Relaxed crystal structures

SnBi4Po7 (P-3m1), relaxed in r2SCAN+rVV10:
{"group": "P-3m1", "cell": {"a": 4.51, "c": 24.703}, "sites": [["Sn", "1a", 0, 0, 0], ["Bi", "2d", "1/3", "2/3", 0.1614], ["Bi", "2d", "1/3", "2/3", 0.4162], ["Po", "1b", 0, 0, 0.5], ["Po", "2c", 0, 0, 0.2332], ["Po", "2d", "1/3", "2/3", 0.656], ["Po", "2d", "1/3", "2/3", 0.9233]]}

GeSb4Po7 (P-3m1), relaxed in r2SCAN+rVV10:
{"group": "P-3m1", "cell": {"a": 4.387, "c": 24.116}, "sites": [["Ge", "1a", 0, 0, 0], ["Sb", "2d", "1/3", "2/3", 0.1557], ["Sb", "2d", "1/3", "2/3", 0.4161], ["Po", "1b", 0, 0, 0.5], ["Po", "2c", 0, 0, 0.2292], ["Po", "2d", "1/3", "2/3", 0.6577], ["Po", "2d", "1/3", "2/3", 0.9291]]}

Bi2Po3 (R-3m), relaxed in r2SCAN+rVV10:
{"group": "R-3m", "cell": {"a": 4.498, "c": 31.498}, "sites": [["Bi", "6c", 0, 0, 0.3992], ["Po", "3a", 0, 0, 0], ["Po", "6c", 0, 0, 0.2106]]}

Bi2Po3 (R-3m), relaxed in vdW-DF-cx:
{"group": "R-3m", "cell": {"a": 4.481, "c": 31.047}, "sites": [["Bi", "6c", 0, 0, 0.4], ["Po", "3a", 0, 0, 0], ["Po", "6c", 0, 0, 0.2085]]}
